Relaxed structures from a DFT study of an ordered monolayer of the alkyne C10H18 (R-C≡CH → RCC* + ½ H2, R = octyl) on bare TiN(100)

They can include metastable forms, forms that only their symmetry keeps from distorting, and reference structures, such as a clean host or a free molecule. Many lattices were held, and may come from another functional. Learned potentials proposed many of the starting structures, and made any amorphous part.

A slab (20 C, 34 H, 20 N and 20 Ti atoms), relaxed in rev-vdW-DF2 with the first 20 atoms held:
94
Lattice="0 10.77 0 -4.1423 -0.8285 0 0 0 36" pbc="T T F"
Ti -2.071 -0.414 1
N 0 0 1
N -2.485 1.657 1
Ti -0.414 2.071 1
Ti -2.9 3.728 1
N -0.828 4.142 1
N -3.314 5.799 1
Ti -1.243 6.213 1
Ti -3.728 7.87 1
N -1.657 8.285 1
N -2.071 -0.414 3.112
Ti 0 0 3.112
Ti -2.485 1.657 3.112
N -0.414 2.071 3.112
N -2.9 3.728 3.112
Ti -0.828 4.142 3.112
Ti -3.314 5.799 3.112
N -1.243 6.214 3.112
N -3.728 7.87 3.112
Ti -1.657 8.285 3.112
Ti -2.073 -0.414 5.245
N -2.485 1.65 5.25
Ti -0.413 2.067 5.232
Ti -2.896 3.695 5.233
N -0.832 4.146 5.247
N -3.317 5.795 5.249
Ti -1.253 6.244 5.231
Ti -3.729 7.876 5.229
N -1.658 8.292 5.249
N -0.002 0 5.254
Ti -0.003 -0.001 7.268
N -0.406 2.073 7.323
N -2.912 3.742 7.342
Ti -0.832 4.131 7.251
Ti -3.324 5.81 7.253
N -1.248 6.196 7.338
N -3.716 7.874 7.318
N -2.076 -0.416 7.351
Ti -2.498 1.663 7.497
Ti -1.664 8.276 7.492
C -1.393 8.175 9.543
C -2.334 1.813 9.557
C -0.835 8.096 10.643
C -1.921 2.008 10.705
H -3.277 6.828 11.787
H -3.53 9.296 11.825
H -0.719 4.274 11.877
C -0.142 8.099 11.922
C -1.379 2.214 12.037
H -0.339 1.832 12.053
H -2.394 4.098 12.431
C -1.378 3.674 12.53
C -4.141 8.685 12.514
H -0.676 7.452 12.645
H -0.998 9.984 12.553
H -1.942 1.596 12.766
H -2.827 -0.057 13.917
H -2.512 8.213 13.865
C -3.523 8.663 13.912
C -0.916 3.748 13.986
H -0.048 5.731 14.011
H -4.071 2.424 14.081
H -1.776 5.695 14.406
H -0.305 0.556 14.588
H -1.612 3.152 14.611
C -0.818 5.159 14.564
H -4.123 7.998 14.564
C -3.437 10.046 14.557
H -1.834 9.593 15.944
H -2.184 1.315 16.007
C -2.854 10.025 15.97
C -0.475 5.154 16.055
H -3.658 6.264 16.134
H -3.682 3.753 16.21
H -1.246 7.13 16.501
C -2.804 0.636 16.626
H -3.821 1.076 16.631
H -1.265 4.602 16.604
H -3.459 9.344 16.601
C -0.319 6.546 16.666
H -1.239 0.175 18.043
C -2.254 0.613 18.053
H -1.578 2.687 18.111
C -4.142 5.686 18.163
H -3.218 5.098 18.321
H -3.155 7.629 18.277
H -0.752 8.505 18.65
H -2.874 -0.065 18.67
C -2.211 1.999 18.697
H -0.803 5.969 18.693
H -3.219 2.443 18.753
C -3.975 7.079 18.77
H -1.802 1.96 19.72
H -3.745 7.03 19.846

A slab (20 C, 34 H, 20 N and 20 Ti atoms), relaxed in rev-vdW-DF2 with the first 20 atoms held:
94
Lattice="5.7992 3.3138 0 -3.3138 5.7992 0 0 0 36" pbc="T T F"
N 0 0 1
Ti -0.414 2.071 1
N 1.657 2.485 1
Ti 3.728 2.9 1
N -0.828 4.142 1
Ti 1.243 4.556 1
N 3.314 4.971 1
Ti -1.243 6.213 1
N 0.828 6.628 1
Ti 2.9 7.042 1
Ti 0 0 3.112
N -0.414 2.071 3.112
Ti 1.657 2.485 3.112
N 3.728 2.9 3.112
Ti -0.828 4.142 3.112
N 1.243 4.557 3.112
Ti 3.314 4.971 3.112
N -1.243 6.213 3.112
Ti 0.828 6.628 3.112
N 2.9 7.042 3.112
Ti -0.448 2.099 5.225
N 1.652 2.48 5.245
Ti 3.73 2.906 5.238
Ti 1.261 4.576 5.233
Ti -1.232 6.179 5.222
N -0.829 4.141 5.277
N 3.318 4.964 5.256
N 0.823 6.633 5.271
Ti 2.894 7.009 5.251
N 2.483 9.11 5.255
Ti 1.665 2.494 7.233
Ti 5.781 3.311 7.249
N -0.388 2.082 7.328
N 1.3 4.529 7.274
N -1.303 6.251 7.251
N 3.722 2.882 7.384
Ti 0.793 6.576 7.376
N 2.891 7.057 7.386
Ti -0.831 4.159 7.457
Ti 3.336 4.975 7.515
C -0.221 5.163 9.255
C 3.685 5.192 9.576
C 0.331 6.079 9.895
H 1.662 7.609 10.515
C 4.23 5.657 10.586
H 2.731 2.836 10.765
C 0.836 6.992 10.914
H 0.032 3.451 11.348
C 3.07 2.104 11.521
C -0.902 2.982 11.717
H -2.042 4.82 11.669
H 1.293 6.38 11.716
H 2.194 1.492 11.807
H 4.53 3.397 12.427
C -1.759 4.055 12.416
H -0.591 2.221 12.461
C 3.63 2.833 12.737
H 2.348 4.57 12.708
H 3.102 6.905 12.764
H -0.15 5.243 13.264
C 2.652 3.781 13.423
H 0.667 7.882 13.475
H 1.021 0.707 13.635
C -1.065 4.722 13.604
H 1.728 3.233 13.692
H -0.725 3.944 14.317
C -1.981 5.707 14.337
H 4.195 4.935 14.403
H -2.913 5.186 14.629
C 3.26 4.41 14.677
H 2.028 6.19 14.731
H -0.419 6.864 15.295
H 3.566 3.601 15.37
C 2.343 5.38 15.418
H 0.742 2.332 15.608
C -1.352 6.341 15.578
H 1.413 4.861 15.718
C 1.031 1.518 16.301
H -1.05 5.54 16.282
H 3.95 6.489 16.336
H 0.09 1 16.568
C 3.012 5.994 16.649
H 1.816 7.816 16.725
H 2.581 2.651 17.296
H 3.315 5.182 17.337
C 2.129 6.995 17.392
C 1.647 2.126 17.563
H 0.4 3.917 17.63
H 1.214 6.514 17.775
H 1.943 1.309 18.249
H 2.657 7.445 18.249
C 0.705 3.087 18.289
H -0.213 2.573 18.616
H 1.183 3.527 19.179

A slab (20 C, 34 H, 20 N and 20 Ti atoms), relaxed in rev-vdW-DF2 with the first 20 atoms held:
94
Lattice="5.7992 3.3138 0 -3.3138 5.7992 0 0 0 36" pbc="T T F"
N 0 0 1
Ti -0.414 2.071 1
N 1.657 2.485 1
Ti 3.728 2.9 1
N -0.828 4.142 1
Ti 1.243 4.556 1
N 3.314 4.971 1
Ti -1.243 6.213 1
N 0.828 6.628 1
Ti 2.9 7.042 1
Ti 0 0 3.112
N -0.414 2.071 3.112
Ti 1.657 2.485 3.112
N 3.728 2.9 3.112
Ti -0.828 4.142 3.112
N 1.243 4.557 3.112
Ti 3.314 4.971 3.112
N -1.243 6.213 3.112
Ti 0.828 6.628 3.112
N 2.9 7.042 3.112
Ti 3.744 2.921 5.229
Ti 1.253 4.521 5.225
Ti -1.28 6.244 5.231
N 0.823 6.624 5.245
Ti 2.905 7.047 5.234
Ti -0.419 2.042 5.256
N 1.656 2.486 5.277
N -0.831 4.141 5.255
N 3.31 4.976 5.27
N -3.311 5.794 5.252
Ti 0.833 6.634 7.232
N 3.779 2.872 7.267
Ti -0.85 4.141 7.253
N 1.182 4.595 7.258
N -1.219 6.231 7.336
N -0.42 2.084 7.404
Ti 3.279 4.923 7.382
N 2.893 7.015 7.355
Ti 1.661 2.521 7.459
Ti -3.302 5.803 7.493
C 2.298 3.545 9.285
C -2.981 5.765 9.552
C 2.918 4.466 9.861
H 4.08 6.206 10.238
C -2.366 5.971 10.604
C 3.61 5.369 10.788
H 4.444 4.802 11.24
H 1.995 6.672 11.425
H -0.771 7.009 11.444
C -1.568 6.312 11.774
C 2.703 5.956 11.882
H 1.198 4.415 12.041
H -1.052 5.408 12.152
H 0.425 2.052 12.542
H 3.348 6.551 12.557
C 1.941 4.912 12.694
C 0.957 1.164 12.928
H 5.038 3.155 12.881
H 2.634 4.114 13.025
C -0.023 0.216 13.617
H 0.648 6.399 13.585
H 1.684 1.539 13.672
C 1.246 5.526 13.91
H -0.416 4.142 13.984
H -2.787 5.123 13.974
H 4.465 5.045 14.446
H 2.013 5.935 14.598
C 0.35 4.552 14.673
C 5.054 4.177 14.8
H 3.366 2.823 14.88
H 0.948 3.681 15.002
H 0.008 1.279 15.499
C 4.144 3.215 15.564
H -0.927 6.063 15.551
H -2.025 3.827 15.917
C -0.344 5.181 15.881
H 1.418 8.133 15.886
H 2.873 4.72 16.47
C -1.267 4.216 16.624
H 0.421 5.574 16.58
C 3.473 3.845 16.786
H 1.801 2.478 16.878
H -0.686 3.335 16.954
H 4.251 4.242 17.468
H -2.563 5.725 17.522
C 2.581 2.871 17.557
C -1.967 4.849 17.826
H 3.182 1.995 17.865
H 3.153 7.449 18.321
H 1.311 4.374 18.5
H -1.235 5.192 18.576
C 1.925 3.503 18.784
H 1.27 2.789 19.309
H 2.685 3.853 19.501

A slab (10 C, 17 H, 12 N and 12 Ti atoms), relaxed in rev-vdW-DF2 with the first 12 atoms held:
51
Lattice="-3.3138 5.7992 0 -4.1423 -0.8285 0 0 0 36" pbc="T T F"
Ti -2.071 -0.414 1
N 0 0 1
Ti -4.557 1.243 1
N -2.485 1.657 1
N -4.971 3.314 1
Ti -2.9 3.728 1
N -2.071 -0.414 3.112
Ti 0 0 3.112
N -4.557 1.243 3.112
Ti -2.485 1.657 3.112
Ti -4.971 3.314 3.112
N -2.9 3.728 3.112
Ti -4.564 1.278 5.247
Ti -2.899 3.728 5.232
Ti -5.382 5.345 5.237
N -0.005 0.007 5.255
N -2.485 1.649 5.255
N -4.97 3.312 5.254
N -2.085 -0.396 7.335
Ti -2.491 1.662 7.26
N -2.885 3.725 7.321
Ti -3.32 5.786 7.264
N -4.56 1.231 7.39
Ti -4.977 3.307 7.488
C -4.787 3.632 9.534
C -4.435 4.213 10.567
H -0.934 1.206 11.022
H -2.431 0.503 11.651
C -4.037 4.958 11.75
C -1.342 0.569 11.831
H -2.932 5.033 11.772
H -5.482 2.448 12.619
H -4.318 4.393 12.66
C -1.08 1.207 13.193
H -2.817 2.493 13.183
H -4.131 0.464 13.36
C -1.731 2.575 13.381
H -1.448 0.524 13.985
H -5.934 4.402 14.348
C -5.647 2.298 14.79
H -3.256 4.398 14.868
H -4.559 2.383 14.979
C -6.311 3.645 15.063
H -1.876 2.39 15.529
H -3.04 0.465 16.066
C -6.088 4.142 16.492
H -0.372 0.484 16.628
H -5.001 4.199 16.689
C -3.422 -0.3 16.763
H -6.484 3.389 17.201
H -3.223 0.052 17.788

A slab (10 C, 17 H, 12 N and 12 Ti atoms), relaxed in rev-vdW-DF2 with the first 12 atoms held:
51
Lattice="-3.3138 5.7992 0 -4.1423 -0.8285 0 0 0 36" pbc="T T F"
Ti -2.071 -0.414 1
N 0 0 1
Ti -4.557 1.243 1
N -2.485 1.657 1
N -4.971 3.314 1
Ti -2.9 3.728 1
N -2.071 -0.414 3.112
Ti 0 0 3.112
N -4.557 1.243 3.112
Ti -2.485 1.657 3.112
Ti -4.971 3.314 3.112
N -2.9 3.728 3.112
Ti -2.082 -0.4 5.236
Ti -4.539 1.219 5.231
N -2.477 1.665 5.262
N -4.97 3.312 5.256
Ti -2.901 3.731 5.263
N -3.321 5.79 5.268
N -4.51 1.289 7.269
Ti -4.975 3.315 7.26
N -5.439 5.338 7.282
Ti -0.043 0.013 7.443
Ti -2.442 1.629 7.374
N -2.9 3.729 7.429
C -1.052 0.707 9.291
C -1.959 1.383 9.825
H -3.802 2.397 10.076
H -6.037 3.245 10.389
C -2.89 2.159 10.656
C -2.288 3.455 11.221
H -4.087 4.642 11.325
H -3.25 1.522 11.487
H -5.566 2.37 11.857
H -2.944 -0.554 12.031
C -3.305 4.273 12.014
H -1.089 0.958 12.733
H -3.815 3.616 12.746
C -6.824 4.628 12.753
C -0.397 0.523 13.48
H -6.081 4.253 13.482
H -3.291 1.455 13.687
H -1.019 -0.118 14.131
C -3.929 0.815 14.324
H -5.678 2.079 14.269
C -4.975 1.682 15.025
H -3.25 0.375 15.079
H -3.802 3.521 15.185
H -1.44 1.873 15.691
C -4.391 2.844 15.827
H -5.187 3.442 16.301
H -3.721 2.484 16.626

A slab (10 C, 17 H, 12 N and 12 Ti atoms), relaxed in rev-vdW-DF2 with the first 12 atoms held:
51
Lattice="-3.3138 5.7992 0 -4.1423 -0.8285 0 0 0 36" pbc="T T F"
Ti -2.071 -0.414 1
N 0 0 1
Ti -4.557 1.243 1
N -2.485 1.657 1
N -4.971 3.314 1
Ti -2.9 3.728 1
N -2.071 -0.414 3.112
Ti 0 0 3.112
N -4.557 1.243 3.112
Ti -2.485 1.657 3.112
Ti -4.971 3.314 3.112
N -2.9 3.728 3.112
Ti -2.081 -0.374 5.241
Ti -4.555 1.243 5.231
Ti -2.894 3.688 5.245
N -2.485 1.657 5.253
N -4.974 3.322 5.255
N -3.315 5.791 5.255
Ti -0.007 0.008 7.262
N -4.542 1.248 7.321
Ti -4.973 3.306 7.26
N -2.908 3.739 7.377
N -5.389 5.367 7.356
Ti -2.496 1.656 7.493
C -2.222 1.581 9.549
C -1.667 1.474 10.647
H -6.911 4.858 11.297
C -0.965 1.32 11.91
H -4.278 4.945 11.863
H -4.36 1.304 12.006
C -0.248 -0.036 12.064
H -1.673 1.45 12.752
H -5.571 3.33 13.017
H -2.975 3.447 13.49
C -7.118 4.781 13.467
H -3.092 -0.191 13.66
C -6.418 3.447 13.719
H -0.474 -0.065 14.21
H -4.329 1.891 14.804
H -1.738 1.977 15.211
C -5.923 3.313 15.161
H -5.24 4.155 15.391
C -5.212 1.996 15.464
H -2.641 4.256 15.849
H -3.14 0.459 16.577
C -4.771 1.868 16.923
H -0.54 0.517 17.004
C -4.037 0.558 17.211
H -4.119 2.725 17.18
H -5.658 1.952 17.579
H -3.714 0.492 18.262

A slab (20 C, 34 H, 28 N and 28 Ti atoms), relaxed in rev-vdW-DF2 with the first 28 atoms held:
110
Lattice="-5.7992 7.4561 0 -5.7992 -3.3138 0 0 0 36" pbc="T T F"
Ti -6.214 -1.243 1
N -4.142 -0.829 1
Ti -2.071 -0.414 1
N 0 0 1
N -6.628 0.828 1
Ti -4.557 1.243 1
N -2.485 1.657 1
N -9.113 2.485 1
Ti -7.042 2.9 1
N -4.971 3.314 1
Ti -2.9 3.728 1
Ti -9.527 4.556 1
N -7.456 4.971 1
Ti -5.385 5.385 1
N -6.214 -1.243 3.112
Ti -4.142 -0.829 3.112
N -2.071 -0.414 3.112
Ti 0 0 3.112
Ti -6.628 0.828 3.112
N -4.557 1.243 3.112
Ti -2.485 1.657 3.112
Ti -9.113 2.485 3.112
N -7.042 2.9 3.112
Ti -4.971 3.314 3.112
N -2.9 3.728 3.112
N -9.527 4.557 3.112
Ti -7.456 4.971 3.112
N -5.385 5.385 3.112
Ti -6.248 -1.254 5.229
Ti -2.071 -0.415 5.232
N -6.622 0.832 5.248
Ti -4.523 1.247 5.231
Ti -7.043 2.919 5.218
Ti -2.901 3.71 5.228
Ti -9.493 4.569 5.234
Ti -5.417 5.384 5.233
N -4.151 -0.83 5.255
N -2.485 1.654 5.254
N -9.119 2.483 5.251
N -4.971 3.316 5.251
N -11.59 4.146 5.255
N -7.456 4.974 5.252
Ti -6.629 0.818 7.239
Ti -9.104 2.498 7.248
Ti -4.128 -0.825 7.26
N -2.066 -0.431 7.326
Ti -0.013 0.002 7.256
N -4.578 1.244 7.347
N -7.037 2.875 7.312
Ti -4.979 3.317 7.258
N -6.205 -1.236 7.365
N -8.701 0.429 7.377
N -9.538 4.56 7.367
N -5.371 5.396 7.358
Ti -2.494 1.683 7.495
Ti -7.451 4.972 7.493
C -2.572 1.407 9.552
C -7.35 4.609 9.553
C -2.644 0.786 10.618
C -7.208 3.938 10.582
H -4.042 -1.546 10.944
H -8.345 1.456 10.896
H -6.161 2.467 11.662
C -7.107 3.042 11.726
H -1.853 -0.715 11.831
C -2.735 -0.047 11.805
C -8.295 2.062 11.821
C -4.002 -0.923 11.857
H -4.902 -0.28 11.851
H -9.235 2.642 11.868
H -3.723 2.908 12.336
H -11.15 4.128 12.352
H -2.683 0.574 12.719
H -7.038 3.62 12.669
H -7.274 0.518 12.944
C -8.185 1.143 13.036
C -3.988 -1.818 13.094
H -8.885 4.999 13.057
C -3.603 3.553 13.228
C -5.221 -2.702 13.257
H -6.127 -2.068 13.318
H -4.515 4.18 13.282
H -4.876 1.143 13.848
H -6.517 5.656 13.826
H -8.041 1.757 13.947
H -3.872 -1.189 13.999
H -2.594 2.065 14.436
H -10.024 3.224 14.414
C -3.505 2.693 14.488
C -10.927 3.86 14.495
C -4.723 1.803 14.724
C -6.348 6.284 14.723
H -1.454 -0.541 14.825
H -5.631 2.434 14.786
H -7.64 3.859 15.311
H -6.03 -0.594 15.371
H -3.36 3.351 15.368
H -10.769 4.494 15.39
H -5.316 4.751 15.841
H -3.715 0.311 15.921
C -4.617 0.95 15.988
C -6.216 5.384 15.952
C -5.852 0.081 16.224
C -7.443 4.504 16.184
H -6.755 0.703 16.343
H -8.346 5.115 16.347
H -6.036 6.014 16.843
H -4.454 1.613 16.859
H -5.749 -0.54 17.128
H -7.317 3.848 17.061

A slab (20 C, 34 H, 28 N and 28 Ti atoms), relaxed in rev-vdW-DF2 with the first 28 atoms held:
110
Lattice="-5.7992 7.4561 0 -5.7992 -3.3138 0 0 0 36" pbc="T T F"
Ti -6.214 -1.243 1
N -4.142 -0.829 1
Ti -2.071 -0.414 1
N 0 0 1
N -6.628 0.828 1
Ti -4.557 1.243 1
N -2.485 1.657 1
N -9.113 2.485 1
Ti -7.042 2.9 1
N -4.971 3.314 1
Ti -2.9 3.728 1
Ti -9.527 4.556 1
N -7.456 4.971 1
Ti -5.385 5.385 1
N -6.214 -1.243 3.112
Ti -4.142 -0.829 3.112
N -2.071 -0.414 3.112
Ti 0 0 3.112
Ti -6.628 0.828 3.112
N -4.557 1.243 3.112
Ti -2.485 1.657 3.112
Ti -9.113 2.485 3.112
N -7.042 2.9 3.112
Ti -4.971 3.314 3.112
N -2.9 3.728 3.112
N -9.527 4.557 3.112
Ti -7.456 4.971 3.112
N -5.385 5.385 3.112
Ti -6.204 -1.258 5.219
N -6.638 0.826 5.244
Ti -4.559 1.237 5.239
N -9.103 2.487 5.25
Ti -7.005 2.912 5.231
Ti -2.939 3.714 5.225
Ti -9.547 4.562 5.233
Ti -5.382 5.389 5.229
N -4.141 -0.827 5.266
Ti -2.066 -0.417 5.253
N -2.488 1.651 5.253
N -4.972 3.312 5.255
N -7.457 4.972 5.256
N -5.802 7.454 5.267
Ti -6.63 0.835 7.234
N -6.272 -1.208 7.251
N -8.681 0.408 7.328
Ti -2.501 1.641 7.257
Ti -9.119 2.47 7.254
N -9.468 4.522 7.284
Ti -7.435 4.985 7.261
N -5.382 5.417 7.329
Ti -5.766 -3.281 7.44
Ti -4.167 -0.879 7.374
N -2.067 -0.422 7.419
N -4.57 1.231 7.394
N -7.042 2.892 7.38
Ti -4.972 3.297 7.485
C -5.13 -2.261 9.288
C -4.755 3.715 9.536
C -4.708 -1.223 9.845
H -2.606 0.564 10.014
H -5.2 0.785 10.216
C -4.367 4.374 10.509
C -4.597 -0.022 10.684
H -7.603 2.034 10.801
C -3.19 0.532 10.956
H -3.304 1.58 11.286
H -9.869 2.907 11.469
H -0.415 0.455 11.561
C -9.613 1.838 11.611
H -5.088 -0.242 11.652
C -8.083 1.686 11.736
H -7.994 6.184 11.658
H -7.84 0.61 11.829
C -2.412 -0.246 12.016
H -5.46 2.471 12.241
C -1.115 0.457 12.416
H -1.341 1.523 12.625
H -4.285 4.849 12.566
H -7.661 3.538 12.779
H -3.055 -0.361 12.911
C -7.507 2.451 12.929
C -6.02 2.169 13.145
H -5.876 1.075 13.247
H -10.024 4.671 13.212
H -6.013 6.242 13.46
C -0.439 -0.146 13.646
H -3.385 2.821 13.632
H -8.071 2.182 13.843
C -4.957 -2.727 14.041
H -5.181 -1.649 14.169
H -5.556 3.951 14.291
C -5.419 2.855 14.372
H -1.146 -0.13 14.498
C -3.933 2.538 14.553
H -3.801 1.443 14.655
H -8.092 4.899 14.923
H -7.054 -0.049 14.97
H -9.885 3.124 15.193
H -5.975 2.548 15.28
C -10.118 4.197 15.324
H -3.45 4.329 15.659
C -8.852 4.955 15.719
C -3.291 3.239 15.751
H -3.272 -1.433 15.892
C -7.595 -0.364 15.879
H -1.609 1.872 16.016
H -10.859 4.249 16.144
H -8.402 4.55 16.64
H -7.147 0.167 16.735
H -3.814 2.934 16.676

A slab (20 C, 34 H, 28 N and 28 Ti atoms), relaxed in rev-vdW-DF2 with the first 28 atoms held:
110
Lattice="-5.7992 7.4561 0 -5.7992 -3.3138 0 0 0 36" pbc="T T F"
Ti -6.214 -1.243 1
N -4.142 -0.829 1
Ti -2.071 -0.414 1
N 0 0 1
N -6.628 0.828 1
Ti -4.557 1.243 1
N -2.485 1.657 1
N -9.113 2.485 1
Ti -7.042 2.9 1
N -4.971 3.314 1
Ti -2.9 3.728 1
Ti -9.527 4.556 1
N -7.456 4.971 1
Ti -5.385 5.385 1
N -6.214 -1.243 3.112
Ti -4.142 -0.829 3.112
N -2.071 -0.414 3.112
Ti 0 0 3.112
Ti -6.628 0.828 3.112
N -4.557 1.243 3.112
Ti -2.485 1.657 3.112
Ti -9.113 2.485 3.112
N -7.042 2.9 3.112
Ti -4.971 3.314 3.112
N -2.9 3.728 3.112
N -9.527 4.557 3.112
Ti -7.456 4.971 3.112
N -5.385 5.385 3.112
Ti -6.213 -1.224 5.226
Ti -2.071 -0.438 5.226
Ti -8.669 0.427 5.231
Ti -4.588 1.239 5.222
N -2.49 1.654 5.247
Ti -7.042 2.9 5.237
Ti -9.496 4.558 5.236
Ti -5.421 5.373 5.229
N -5.795 -3.312 5.251
N -4.143 -0.829 5.251
N -6.63 0.832 5.257
N -9.123 2.483 5.256
N -4.963 3.315 5.252
N -7.458 4.966 5.254
Ti -2.477 1.665 7.236
Ti -5.807 7.442 7.249
Ti -4.149 -0.824 7.258
N -2.08 -0.394 7.34
N -4.525 1.248 7.301
Ti -9.106 2.487 7.257
N -7.048 2.904 7.345
Ti -4.982 3.305 7.257
N -5.37 5.385 7.345
N -6.215 -1.258 7.362
N -2.906 3.724 7.389
N -9.541 4.55 7.376
Ti -6.643 0.813 7.489
Ti -7.465 4.975 7.499
C -6.228 0.924 9.538
C -7.329 5.217 9.566
C -5.321 1.179 10.34
H -4.075 3.632 10.466
H -3.245 1.236 10.609
C -7.063 5.616 10.704
C -4.168 1.562 11.139
H -10.837 4.061 11.323
H -0.784 0.78 11.447
C -4.09 3.073 11.422
H -7.749 -0.051 11.658
C -0.144 0.03 11.949
H -8.738 2.258 11.91
H -5.018 3.382 11.938
C -6.689 6.137 12.011
H -4.158 1.013 12.098
C -2.863 3.43 12.258
H -6.049 5.402 12.536
H -7.591 6.258 12.644
H -4.025 -1.431 12.674
C -8.675 1.557 12.766
H -5.599 -0.675 12.96
H -6.555 1.901 12.958
H -2.807 2.747 13.128
C -5.556 -2.801 13.346
C -4.892 -1.425 13.364
H -9.589 1.718 13.373
C -7.448 1.897 13.611
H -7.796 4.033 13.605
H -10.676 3.915 13.81
H -0.66 0.542 13.987
H -2.933 0.415 14.142
C -7.563 3.237 14.338
H -7.282 1.096 14.358
H -4.523 1.129 14.439
H -5.448 3.673 14.42
C -4.439 -1.009 14.765
C -3.805 0.38 14.825
H -8.425 3.2 15.033
C -6.303 3.611 15.12
H -3.72 -1.757 15.151
H -6.671 5.762 15.209
H -5.307 -1.04 15.453
H -1.83 2.221 15.604
H -6.058 2.793 15.824
H -3.42 2.954 15.908
C -6.435 4.926 15.888
C -3.357 0.794 16.227
C -2.716 2.182 16.26
H -5.505 5.183 16.421
H -2.643 0.044 16.617
H -7.245 4.867 16.635
H -4.229 0.769 16.907
H -2.391 2.458 17.276
